Relaxed structures from a DFT study of these cases:
- the reaction Hf(CF3COO)3* + CF3COOH(g) → Hf(CF3COO)4* + H* (on O) at a top Hf atom (originally bonded to 6 O) on bare monoclinic HfO2(-111)
- the reaction Hf(CF3COO)4* + 4 H* (on O) → Hf vacancy holding 4 H + Hf(CF3COO)4(g) at a top Hf atom (originally bonded to 6 O) on bare monoclinic HfO2(-111)
- the reaction Hf* + 4 CF3COOH(g) → Hf vacancy holding 4 H + Hf(CF3COO)4(g) at a top Hf atom (originally bonded to 6 O) on bare monoclinic HfO2(-111)
- the etch reaction HfO2(s) + 4 CF3COOH(g) → Hf(CF3COO)4(g) + 2 H2O(g) of bulk HfO2 (P21/c)
- a top Hf atom (originally bonded to 6 O) carrying 3 CF3COO (the surface has 3 H on its O atoms) on bare monoclinic HfO2(-111)
- a top Hf atom (originally bonded to 6 O) carrying 4 CF3COO (the surface has 4 H on its O atoms) on bare monoclinic HfO2(-111)

They can include metastable forms and reference structures, such as a clean host or a free molecule. Learned potentials proposed many of the starting structures, and made any amorphous part.

A slab (C8F12H4Hf36O80), relaxed in r2SCAN+rVV10 with the first 36 atoms held:
140
Lattice="11.8704 0 0 -4.9449 11.0328 0 0 0 27.5" pbc="T T F"
O 7.925 3.174 6
O 2.319 6.852 6
O -3.286 10.529 6
O 10.59 0.415 6.448
O 4.985 4.093 6.448
O -0.62 7.771 6.448
O 4.385 0.5 6.553
O -1.22 4.177 6.553
O 5.045 7.855 6.553
O 8.164 0.628 6.949
Hf 9.442 2.306 6.904
O 2.559 4.306 6.949
Hf 3.837 5.984 6.904
O -3.046 7.983 6.949
Hf -1.768 9.662 6.904
O 1.771 1.988 7.136
O 8.036 5.665 7.136
O 2.431 9.343 7.136
Hf 3.791 2.556 7.16
Hf -1.815 6.234 7.16
Hf 4.451 9.911 7.16
Hf 6.25 0.095 7.445
Hf 0.579 0.316 7.425
Hf 0.645 3.773 7.445
Hf 6.844 3.994 7.425
Hf 6.91 7.45 7.445
Hf 1.239 7.671 7.425
O 5.826 2.099 7.943
O 0.221 5.776 7.943
O 6.486 9.454 7.943
O -0.571 2.208 8.154
O 5.695 5.886 8.154
O 0.089 9.564 8.154
O 8.513 3.061 8.492
O 2.908 6.738 8.492
O -2.697 10.416 8.492
O 3.722 2.888 9.129
O -1.873 6.554 9.128
O 4.396 10.247 9.128
O 6.634 0.165 9.503
O 1.029 3.851 9.499
O 7.294 7.535 9.499
O 0.242 0.277 9.72
O 6.491 3.947 9.734
O 0.885 7.623 9.742
Hf 5.507 2.028 10.041
Hf 6.131 9.385 10.027
Hf -0.123 5.704 10.061
O 4.227 0.438 10.237
O 4.883 7.777 10.238
Hf -0.297 2.243 10.263
O -1.374 4.088 10.255
Hf 5.987 5.923 10.267
Hf 0.379 9.606 10.333
Hf 8.531 3.507 10.52
O 4.041 5.36 10.547
Hf 2.916 7.179 10.478
Hf -2.654 10.886 10.462
O 9.652 1.67 10.563
O -1.577 9.042 10.56
Hf 2.762 3.799 10.739
Hf -2.821 7.435 10.727
Hf 8.364 0.105 10.756
O 8.041 5.512 11.029
O 2.467 9.165 11.024
O 1.758 1.855 11.061
O 7.227 1.909 11.27
O 1.612 5.598 11.292
O -3.975 9.305 11.255
O 4.504 2.949 11.606
O -1.102 6.57 11.64
O 5.187 10.246 11.628
O 6.046 6.323 12.313
O 0.412 9.96 12.343
O -0.286 2.481 12.369
O 8.694 3.596 12.617
O 3.246 7.21 12.625
O -2.36 10.996 12.616
O 2.353 3.691 12.844
O -3.221 7.34 12.791
O 3.058 10.995 12.812
H 10.756 2.358 12.881
Hf 1.511 1.682 13.188
Hf 7.777 5.358 13.218
Hf 2.141 9.062 13.182
Hf -3.617 9.346 13.287
O 0.884 7.451 13.442
Hf 7.689 1.987 13.484
Hf 2.001 5.656 13.466
O 0.261 0.093 13.621
O 5.658 1.448 13.645
Hf 4.523 3.225 13.564
Hf -1.127 7.068 13.627
Hf 5.134 10.544 13.609
O 6.491 3.818 13.782
Hf 5.025 7.149 13.806
O 6.401 8.724 13.824
Hf -0.591 10.93 14.022
O 9.606 1.402 14.071
O 0.069 5.129 14.061
O 4.014 5.245 14.114
O -1.746 8.98 14.055
O 3.234 1.783 14.3
O 3.944 8.97 14.283
O -2.387 5.599 14.412
O 1.164 9.916 14.769
O 6.604 6.255 14.903
O 0.452 2.412 15.069
Hf -1.114 4.445 15.492
H 6.384 5.511 15.473
O 2.111 6.145 15.621
O 7.431 1.793 15.695
O 8.765 3.555 15.748
H 1.188 9.915 15.73
O -0.745 7.248 15.909
O -0.812 10.891 15.998
C -0.133 1.93 16.078
F 6.02 10.713 16.135
F -3.684 11.008 16.168
C 8.11 2.635 16.304
H 3.672 0.583 16.421
C 0.104 0.485 16.581
C 1.534 5.718 16.633
O -0.94 2.594 16.748
O 0.628 4.849 16.718
C -1.43 6.883 16.888
O -1.822 5.706 17.081
F -2.899 8.625 17.418
C 8.068 2.546 17.847
F 2.75 7.381 17.835
F 0.074 0.451 17.901
C -1.851 7.946 17.922
C 2.008 6.287 17.99
F 8.522 1.354 18.246
F -0.866 8.8 18.165
F 6.796 2.671 18.257
F 8.788 3.5 18.426
F 2.741 5.361 18.625
F 0.956 6.59 18.758
F -2.23 7.385 19.068

A slab (C8F12H4Hf36O80), relaxed in r2SCAN+rVV10 with the first 36 atoms held:
140
Lattice="11.8704 0 0 -4.9449 11.0328 0 0 0 27.5" pbc="T T F"
O 7.925 3.174 6
O 2.319 6.852 6
O -3.286 10.529 6
O 10.59 0.415 6.448
O 4.985 4.093 6.448
O -0.62 7.771 6.448
O 4.385 0.5 6.553
O -1.22 4.177 6.553
O 5.045 7.855 6.553
O 8.164 0.628 6.949
Hf 9.442 2.306 6.904
O 2.559 4.306 6.949
Hf 3.837 5.984 6.904
O -3.046 7.983 6.949
Hf -1.768 9.662 6.904
O 1.771 1.988 7.136
O 8.036 5.665 7.136
O 2.431 9.343 7.136
Hf 3.791 2.556 7.16
Hf -1.815 6.234 7.16
Hf 4.451 9.911 7.16
Hf 6.25 0.095 7.445
Hf 0.579 0.316 7.425
Hf 0.645 3.773 7.445
Hf 6.844 3.994 7.425
Hf 6.91 7.45 7.445
Hf 1.239 7.671 7.425
O 5.826 2.099 7.943
O 0.221 5.776 7.943
O 6.486 9.454 7.943
O -0.571 2.208 8.154
O 5.695 5.886 8.154
O 0.089 9.564 8.154
O 8.513 3.061 8.492
O 2.908 6.738 8.492
O -2.697 10.416 8.492
O 3.722 2.888 9.129
O -1.873 6.554 9.128
O 4.397 10.247 9.128
O 6.633 0.165 9.503
O 1.03 3.851 9.498
O 7.295 7.534 9.499
O 0.243 0.278 9.719
O 6.491 3.948 9.734
O 0.885 7.622 9.741
Hf 5.506 2.029 10.041
Hf 6.131 9.385 10.027
Hf -0.123 5.704 10.06
O 4.227 0.438 10.237
O 4.883 7.777 10.237
Hf -0.297 2.243 10.262
O -1.374 4.089 10.253
Hf 5.988 5.923 10.267
Hf 0.379 9.606 10.333
Hf 8.531 3.507 10.52
O 4.041 5.36 10.547
Hf 2.916 7.179 10.478
Hf -2.655 10.887 10.462
O 9.653 1.669 10.563
O -1.578 9.043 10.56
Hf 2.762 3.799 10.739
Hf -2.821 7.436 10.727
Hf 8.364 0.105 10.753
O 8.041 5.51 11.031
O 2.466 9.165 11.023
O 1.756 1.856 11.064
O 7.227 1.909 11.267
O 1.613 5.598 11.292
O -3.976 9.307 11.255
O 4.503 2.95 11.605
O -1.101 6.573 11.638
O 5.187 10.247 11.627
O 6.049 6.326 12.314
O 0.411 9.958 12.343
O -0.287 2.486 12.367
O 8.699 3.591 12.618
O 3.248 7.211 12.624
O -2.363 10.999 12.617
O 2.353 3.691 12.845
O -3.221 7.343 12.79
O 3.057 10.994 12.807
H 10.752 2.379 12.873
Hf 1.508 1.684 13.19
Hf 7.779 5.357 13.22
Hf 2.141 9.062 13.181
Hf -3.618 9.347 13.288
O 0.886 7.452 13.444
Hf 7.691 1.982 13.484
Hf 2.003 5.656 13.465
O 0.259 0.096 13.624
O 5.656 1.447 13.639
Hf 4.524 3.224 13.564
Hf -1.125 7.071 13.626
Hf 5.132 10.542 13.61
O 6.493 3.817 13.776
Hf 5.027 7.147 13.807
O 6.4 8.726 13.825
Hf -0.592 10.931 14.022
O 9.593 1.391 14.091
O 0.07 5.128 14.056
O 4.016 5.245 14.11
O -1.747 8.983 14.057
O 3.231 1.784 14.302
O 3.944 8.969 14.284
O -2.38 5.603 14.403
O 1.168 9.921 14.767
O 6.607 6.256 14.904
O 0.423 2.428 15.068
Hf -1.113 4.438 15.481
H 6.396 5.533 15.505
O 2.113 6.134 15.621
O 7.383 1.852 15.696
O 8.76 3.587 15.734
H 1.189 9.919 15.729
O -0.735 7.245 15.901
O -0.803 10.896 15.998
C -0.149 1.935 16.082
F 1.282 0.009 16.158
F 6.047 10.704 16.155
C 7.994 2.755 16.287
H 3.668 0.576 16.427
C 0.12 0.497 16.584
C 1.538 5.702 16.632
O 0.63 4.835 16.713
O -0.965 2.587 16.753
C -1.42 6.882 16.881
O -1.815 5.706 17.076
F -2.879 8.639 17.386
C 7.662 2.972 17.778
F 6.655 3.877 17.827
F 2.795 7.327 17.843
F 0.11 0.465 17.905
C -1.841 7.955 17.905
C 2.012 6.261 17.993
F -0.851 8.803 18.149
F 7.247 1.855 18.362
F 8.693 3.463 18.456
F 2.701 5.316 18.648
F 0.957 6.608 18.741
F -2.235 7.409 19.053

A slab (C8F12H4Hf36O80), relaxed in r2SCAN+rVV10 with the first 36 atoms held:
140
Lattice="11.8704 0 0 -4.9449 11.0328 0 0 0 27.5" pbc="T T F"
O 7.925 3.174 6
O 2.319 6.852 6
O -3.286 10.529 6
O 10.59 0.415 6.448
O 4.985 4.093 6.448
O -0.62 7.771 6.448
O 4.385 0.5 6.553
O -1.22 4.177 6.553
O 5.045 7.855 6.553
O 8.164 0.628 6.949
Hf 9.442 2.306 6.904
O 2.559 4.306 6.949
Hf 3.837 5.984 6.904
O -3.046 7.983 6.949
Hf -1.768 9.662 6.904
O 1.771 1.988 7.136
O 8.036 5.665 7.136
O 2.431 9.343 7.136
Hf 3.791 2.556 7.16
Hf -1.815 6.234 7.16
Hf 4.451 9.911 7.16
Hf 6.25 0.095 7.445
Hf 0.579 0.316 7.425
Hf 0.645 3.773 7.445
Hf 6.844 3.994 7.425
Hf 6.91 7.45 7.445
Hf 1.239 7.671 7.425
O 5.826 2.099 7.943
O 0.221 5.776 7.943
O 6.486 9.454 7.943
O -0.571 2.208 8.154
O 5.695 5.886 8.154
O 0.089 9.564 8.154
O 8.513 3.061 8.492
O 2.908 6.738 8.492
O -2.697 10.416 8.492
O 3.722 2.888 9.129
O -1.873 6.554 9.128
O 4.396 10.247 9.128
O 6.633 0.165 9.503
O 1.03 3.851 9.498
O 7.294 7.534 9.5
O 0.242 0.278 9.719
O 6.491 3.947 9.735
O 0.885 7.623 9.741
Hf 5.507 2.028 10.041
Hf 6.13 9.385 10.027
Hf -0.123 5.704 10.061
O 4.227 0.438 10.238
O 4.883 7.776 10.238
Hf -0.296 2.243 10.261
O -1.374 4.088 10.255
Hf 5.988 5.923 10.267
Hf 0.379 9.606 10.333
Hf 8.531 3.506 10.521
O 4.041 5.36 10.547
Hf 2.916 7.179 10.478
Hf -2.655 10.887 10.462
O 9.653 1.669 10.563
O -1.578 9.043 10.559
Hf 2.762 3.799 10.739
Hf -2.821 7.437 10.727
Hf 8.364 0.105 10.755
O 8.042 5.51 11.031
O 2.467 9.165 11.024
O 1.756 1.856 11.063
O 7.227 1.908 11.27
O 1.612 5.599 11.292
O -3.976 9.308 11.254
O 4.502 2.949 11.605
O -1.1 6.575 11.639
O 5.187 10.247 11.628
O 6.048 6.324 12.314
O 0.411 9.957 12.343
O -0.287 2.484 12.367
O 8.7 3.589 12.618
O 3.248 7.21 12.624
O -2.362 10.999 12.617
O 2.353 3.691 12.845
O -3.223 7.344 12.789
O 3.058 10.993 12.81
H 10.752 2.377 12.872
Hf 1.509 1.683 13.19
Hf 7.778 5.356 13.218
Hf 2.142 9.061 13.182
Hf -3.618 9.347 13.287
O 0.887 7.451 13.449
Hf 7.692 1.982 13.488
Hf 2.004 5.655 13.467
O 0.258 0.096 13.623
O 5.656 1.447 13.641
Hf 4.524 3.224 13.563
Hf -1.125 7.073 13.626
Hf 5.132 10.541 13.611
O 6.492 3.816 13.774
Hf 5.027 7.146 13.808
O 6.4 8.726 13.824
Hf -0.592 10.93 14.023
O 9.593 1.39 14.096
O 0.07 5.127 14.052
O 4.016 5.244 14.113
O -1.747 8.984 14.055
O 3.232 1.783 14.302
O 3.944 8.966 14.285
O -2.38 5.603 14.396
O 1.167 9.92 14.769
O 6.612 6.256 14.902
O 0.428 2.423 15.066
Hf -1.116 4.427 15.469
H 6.411 5.54 15.514
O 2.106 6.124 15.625
O 7.374 1.852 15.707
O 8.751 3.584 15.708
H 1.181 9.911 15.73
O -0.754 7.249 15.905
O -0.804 10.893 16
C -0.154 1.928 16.074
F 6.047 10.694 16.148
F 1.281 0.004 16.159
C 7.988 2.763 16.281
H 3.675 0.579 16.429
C 0.116 0.491 16.58
C 1.528 5.689 16.633
O -0.977 2.578 16.739
O 0.618 4.823 16.71
C -1.448 6.871 16.872
O -1.825 5.687 17.06
F -2.943 8.607 17.338
C 7.668 3.02 17.768
F 6.716 3.984 17.804
F 0.099 0.462 17.901
F 2.806 7.29 17.857
C -1.915 7.931 17.889
C 1.997 6.243 17.998
F -0.944 8.788 18.173
F 7.187 1.938 18.368
F 8.724 3.459 18.442
F 2.655 5.284 18.666
F 0.94 6.616 18.73
F -2.344 7.372 19.018

A slab (C8F12H4Hf36O80), relaxed in r2SCAN+rVV10 with the first 36 atoms held:
140
Lattice="11.8704 0 0 -4.9449 11.0328 0 0 0 27.5" pbc="T T F"
O 7.925 3.174 6
O 2.319 6.852 6
O -3.286 10.529 6
O 10.59 0.415 6.448
O 4.985 4.093 6.448
O -0.62 7.771 6.448
O 4.385 0.5 6.553
O -1.22 4.177 6.553
O 5.045 7.855 6.553
O 8.164 0.628 6.949
Hf 9.442 2.306 6.904
O 2.559 4.306 6.949
Hf 3.837 5.984 6.904
O -3.046 7.983 6.949
Hf -1.768 9.662 6.904
O 1.771 1.988 7.136
O 8.036 5.665 7.136
O 2.431 9.343 7.136
Hf 3.791 2.556 7.16
Hf -1.815 6.234 7.16
Hf 4.451 9.911 7.16
Hf 6.25 0.095 7.445
Hf 0.579 0.316 7.425
Hf 0.645 3.773 7.445
Hf 6.844 3.994 7.425
Hf 6.91 7.45 7.445
Hf 1.239 7.671 7.425
O 5.826 2.099 7.943
O 0.221 5.776 7.943
O 6.486 9.454 7.943
O -0.571 2.208 8.154
O 5.695 5.886 8.154
O 0.089 9.564 8.154
O 8.513 3.061 8.492
O 2.908 6.738 8.492
O -2.697 10.416 8.492
O 3.722 2.89 9.128
O -1.874 6.555 9.128
O 4.397 10.248 9.128
O 6.634 0.166 9.504
O 1.03 3.852 9.497
O 7.295 7.533 9.501
O 0.243 0.277 9.719
O 6.49 3.948 9.735
O 0.884 7.624 9.741
Hf 5.506 2.03 10.041
Hf 6.13 9.385 10.027
Hf -0.124 5.705 10.059
O 4.226 0.438 10.233
O -1.374 4.089 10.247
O 4.884 7.775 10.235
Hf -0.295 2.243 10.259
Hf 5.987 5.923 10.271
Hf 0.379 9.607 10.332
Hf 8.534 3.506 10.523
Hf 2.917 7.181 10.478
Hf -2.654 10.889 10.462
O 9.657 1.667 10.565
O 4.042 5.36 10.551
O -1.58 9.043 10.562
Hf 2.761 3.8 10.737
Hf -2.823 7.437 10.728
Hf 8.366 0.105 10.754
O 8.04 5.506 11.036
O 2.466 9.167 11.02
O 1.755 1.857 11.061
O 7.231 1.912 11.266
O 1.612 5.601 11.29
O -3.979 9.308 11.255
O 4.491 2.941 11.603
O -1.103 6.57 11.64
O 5.19 10.238 11.634
O 6.048 6.335 12.322
O 0.412 9.961 12.341
O -0.28 2.505 12.361
O 8.737 3.584 12.622
O 3.248 7.217 12.62
O -2.36 11.003 12.615
O 2.35 3.697 12.844
O -3.22 7.349 12.789
O 3.058 10.995 12.806
H 10.751 2.431 12.854
Hf 1.511 1.691 13.187
Hf 7.786 5.344 13.219
Hf 2.145 9.064 13.177
Hf -3.616 9.355 13.284
O 0.883 7.458 13.439
Hf 7.69 1.985 13.48
Hf 2.005 5.664 13.458
O 0.258 0.106 13.612
O 5.655 1.452 13.639
Hf 4.523 3.233 13.56
Hf -1.127 7.077 13.623
Hf 5.137 10.547 13.618
O 6.489 3.819 13.691
Hf 5.033 7.14 13.821
O 6.42 8.739 13.899
Hf -0.588 10.939 14.019
O 9.586 1.381 14.11
O 0.061 5.144 14.057
O 4.015 5.255 14.096
O -1.752 8.989 14.061
O 3.23 1.788 14.3
O 3.952 8.96 14.277
O -2.392 5.625 14.427
O 1.17 9.92 14.764
O 6.626 6.22 14.898
O 0.424 2.438 15.065
Hf -1.108 4.439 15.483
H 7.142 6.763 15.502
O 2.11 6.152 15.612
O 7.381 1.851 15.683
O 8.778 3.561 15.725
H 1.191 9.928 15.725
O -0.751 7.283 15.917
O -0.791 10.91 15.996
C -0.13 1.95 16.091
F 1.301 0.024 16.154
F 6.067 10.72 16.172
C 8.077 2.682 16.289
H 3.701 0.607 16.421
C 0.143 0.512 16.592
C 1.522 5.741 16.624
O 0.631 4.856 16.711
O -0.933 2.606 16.774
C -1.458 6.896 16.868
O -1.816 5.708 17.063
F -3.112 8.49 17.239
C 8.013 2.616 17.831
F 2.76 7.398 17.813
C -2.021 7.948 17.843
F 0.144 0.481 17.913
C 1.945 6.359 17.977
F -1.156 8.911 18.099
F 8.466 1.427 18.248
F 6.741 2.744 18.23
F 8.733 3.574 18.405
F 0.86 6.774 18.648
F 2.569 5.438 18.719
F -2.421 7.401 18.987

A slab (C8F12H4Hf36O80), relaxed in r2SCAN+rVV10 with the first 36 atoms held:
140
Lattice="11.8704 0 0 -4.9449 11.0328 0 0 0 27.5" pbc="T T F"
O 7.925 3.174 6
O 2.319 6.852 6
O -3.286 10.529 6
O 10.59 0.415 6.448
O 4.985 4.093 6.448
O -0.62 7.771 6.448
O 4.385 0.5 6.553
O -1.22 4.177 6.553
O 5.045 7.855 6.553
O 8.164 0.628 6.949
Hf 9.442 2.306 6.904
O 2.559 4.306 6.949
Hf 3.837 5.984 6.904
O -3.046 7.983 6.949
Hf -1.768 9.662 6.904
O 1.771 1.988 7.136
O 8.036 5.665 7.136
O 2.431 9.343 7.136
Hf 3.791 2.556 7.16
Hf -1.815 6.234 7.16
Hf 4.451 9.911 7.16
Hf 6.25 0.095 7.445
Hf 0.579 0.316 7.425
Hf 0.645 3.773 7.445
Hf 6.844 3.994 7.425
Hf 6.91 7.45 7.445
Hf 1.239 7.671 7.425
O 5.826 2.099 7.943
O 0.221 5.776 7.943
O 6.486 9.454 7.943
O -0.571 2.208 8.154
O 5.695 5.886 8.154
O 0.089 9.564 8.154
O 8.513 3.061 8.492
O 2.908 6.738 8.492
O -2.697 10.416 8.492
O 3.731 2.894 9.118
O -1.883 6.55 9.128
O 4.383 10.256 9.138
O 6.638 0.15 9.511
O 1.035 3.842 9.509
O 7.302 7.542 9.502
O 0.233 0.275 9.746
O 6.506 3.958 9.741
O 0.896 7.628 9.717
Hf -0.111 5.69 10.036
Hf 5.488 2.038 10.069
Hf 6.116 9.397 10.052
O 4.226 0.417 10.24
O 4.856 7.79 10.169
Hf -0.293 2.266 10.341
O -1.38 4.099 10.251
Hf 5.988 5.941 10.255
Hf 0.373 9.601 10.269
Hf 8.537 3.498 10.492
Hf 2.92 7.199 10.465
O -1.589 9.039 10.498
Hf -2.674 10.863 10.451
O 9.654 1.667 10.55
O 4.06 5.378 10.582
Hf 2.82 3.775 10.748
Hf 8.396 0.085 10.79
Hf -2.806 7.452 10.751
O 1.782 1.82 11.055
O 8.046 5.527 11.063
O 2.397 9.187 11.078
O 7.256 1.899 11.263
O 1.631 5.6 11.278
O -4.003 9.286 11.297
O 4.467 2.869 11.596
O -1.062 6.623 11.58
O 5.156 10.211 11.673
O 6.08 6.552 12.251
O -0.242 2.636 12.413
O 0.292 9.871 12.354
O 8.852 3.572 12.6
O 3.167 7.263 12.579
O -2.352 10.897 12.589
O 2.443 3.668 12.853
O -3.052 7.458 12.901
O 3.006 10.99 12.896
Hf 1.497 1.711 13.138
O 6.428 3.832 13.216
Hf 7.68 5.384 13.169
Hf 2.099 9.049 13.223
Hf -3.716 9.385 13.347
Hf 7.61 2.009 13.408
Hf 1.963 5.632 13.389
O -0.029 5.033 13.535
O 0.247 0.158 13.631
O 5.634 1.443 13.581
Hf -1.086 6.755 13.622
Hf 4.487 3.303 13.744
O 0.897 7.427 13.738
O 9.635 1.558 13.841
Hf 4.964 7.188 13.765
Hf 5.095 10.599 13.764
Hf -0.577 10.986 13.789
O 6.365 8.778 13.89
Hf -1.391 3.477 14.037
O 3.94 5.399 14.048
O 9.446 5.333 14.132
O 3.22 1.656 14.31
O 3.858 8.948 14.286
O -1.916 9.319 14.595
O 6.491 6.129 14.816
O 0.696 2.772 14.907
O 0.963 10.007 14.86
O 8.186 3.325 15.254
H 6.182 5.362 15.341
O 1.837 4.625 15.465
H -1.814 8.975 15.493
H 1.48 10.551 15.474
O 7.421 1.303 15.621
O 5.232 3.49 15.604
C 1.378 3.506 15.704
O -0.971 6.742 15.805
O 5.372 10.773 15.844
C 7.7 2.448 16.032
O -1.057 4.502 16.094
O 10.512 1.937 16.353
H 4.719 3.426 16.412
C -1.083 5.679 16.484
C 10.498 0.742 16.615
F 1.524 1.585 17.109
C 1.667 2.909 17.109
C 7.452 2.82 17.51
F 2.931 3.187 17.473
F 7.372 4.142 17.657
F 6.316 2.266 17.949
F 0.856 3.443 18.014
C -1.233 5.915 18.006
C 10.717 0.29 18.084
F 6.794 10.45 18.149
F -2.129 6.887 18.234
F 8.448 2.367 18.275
F -0.053 6.311 18.509
F 4.674 10.698 18.541
F -1.623 4.821 18.645
F 10.989 1.306 18.895

A slab (C8F12H4Hf36O80), relaxed in r2SCAN+rVV10 with the first 36 atoms held:
140
Lattice="11.8704 0 0 -4.9449 11.0328 0 0 0 27.5" pbc="T T F"
O 7.925 3.174 6
O 2.319 6.852 6
O -3.286 10.529 6
O 10.59 0.415 6.448
O 4.985 4.093 6.448
O -0.62 7.771 6.448
O 4.385 0.5 6.553
O -1.22 4.177 6.553
O 5.045 7.855 6.553
O 8.164 0.628 6.949
Hf 9.442 2.306 6.904
O 2.559 4.306 6.949
Hf 3.837 5.984 6.904
O -3.046 7.983 6.949
Hf -1.768 9.662 6.904
O 1.771 1.988 7.136
O 8.036 5.665 7.136
O 2.431 9.343 7.136
Hf 3.791 2.556 7.16
Hf -1.815 6.234 7.16
Hf 4.451 9.911 7.16
Hf 6.25 0.095 7.445
Hf 0.579 0.316 7.425
Hf 0.645 3.773 7.445
Hf 6.844 3.994 7.425
Hf 6.91 7.45 7.445
Hf 1.239 7.671 7.425
O 5.826 2.099 7.943
O 0.221 5.776 7.943
O 6.486 9.454 7.943
O -0.571 2.208 8.154
O 5.695 5.886 8.154
O 0.089 9.564 8.154
O 8.513 3.061 8.492
O 2.908 6.738 8.492
O -2.697 10.416 8.492
O 3.731 2.894 9.118
O -1.883 6.55 9.128
O 4.384 10.256 9.138
O 6.638 0.15 9.511
O 1.035 3.842 9.509
O 7.302 7.542 9.502
O 0.233 0.275 9.747
O 6.506 3.958 9.741
O 0.895 7.627 9.717
Hf -0.11 5.69 10.036
Hf 5.488 2.038 10.068
Hf 6.117 9.397 10.052
O 4.226 0.417 10.241
O 4.856 7.79 10.169
Hf -0.293 2.266 10.342
O -1.38 4.098 10.251
Hf 5.989 5.941 10.255
Hf 0.373 9.601 10.269
Hf 8.537 3.498 10.492
Hf 2.92 7.199 10.465
O -1.59 9.039 10.497
Hf -2.674 10.863 10.452
O 9.654 1.667 10.55
O 4.06 5.378 10.583
Hf 2.82 3.775 10.748
Hf 8.395 0.085 10.789
Hf -2.806 7.452 10.751
O 1.781 1.82 11.055
O 8.047 5.527 11.063
O 2.397 9.186 11.077
O 7.257 1.899 11.263
O 1.631 5.6 11.278
O -4.003 9.285 11.298
O 4.466 2.869 11.596
O -1.062 6.623 11.58
O 5.156 10.211 11.673
O 6.081 6.552 12.251
O -0.243 2.635 12.416
O 0.291 9.869 12.355
O 8.852 3.573 12.601
O 3.167 7.264 12.579
O -2.352 10.897 12.589
O 2.443 3.668 12.853
O -3.051 7.458 12.903
O 3.004 10.988 12.894
Hf 1.497 1.711 13.139
O 6.428 3.833 13.215
Hf 7.682 5.384 13.169
Hf 2.098 9.048 13.222
Hf -3.715 9.385 13.347
Hf 7.609 2.01 13.405
Hf 1.963 5.632 13.389
O -0.029 5.031 13.537
O 0.247 0.159 13.633
O 5.634 1.442 13.579
Hf -1.085 6.752 13.621
Hf 4.487 3.302 13.743
O 0.896 7.426 13.738
O 9.631 1.556 13.835
Hf 4.964 7.188 13.765
Hf 5.094 10.598 13.759
Hf -0.578 10.985 13.789
O 6.364 8.779 13.891
Hf -1.392 3.474 14.046
O 3.942 5.399 14.047
O 9.447 5.331 14.134
O 3.221 1.656 14.31
O 3.859 8.948 14.286
O -1.919 9.324 14.598
O 6.492 6.13 14.816
O 0.703 2.777 14.91
O 0.963 10.007 14.86
O 8.187 3.328 15.252
H 6.184 5.365 15.343
O 1.839 4.633 15.465
H -1.814 8.973 15.493
H 1.48 10.55 15.474
O 7.418 1.307 15.623
O 5.233 3.488 15.604
C 1.381 3.515 15.706
O -0.976 6.752 15.805
O 5.371 10.786 15.842
C 7.696 2.454 16.03
O -1.055 4.513 16.1
O 10.512 1.956 16.328
H 4.719 3.415 16.411
C -1.086 5.69 16.487
C 10.496 0.762 16.602
F 1.519 1.602 17.122
C 1.668 2.925 17.115
C 7.449 2.832 17.507
F 2.934 3.2 17.476
F 7.364 4.154 17.648
F 6.317 2.275 17.951
F 0.862 3.468 18.017
C -1.243 5.931 18.007
C 10.71 0.325 18.076
F -2.153 6.892 18.228
F 6.786 10.484 18.151
F 8.449 2.387 18.271
F -0.07 6.346 18.513
F 4.666 10.738 18.535
F -1.62 4.835 18.65
F 10.982 1.348 18.879
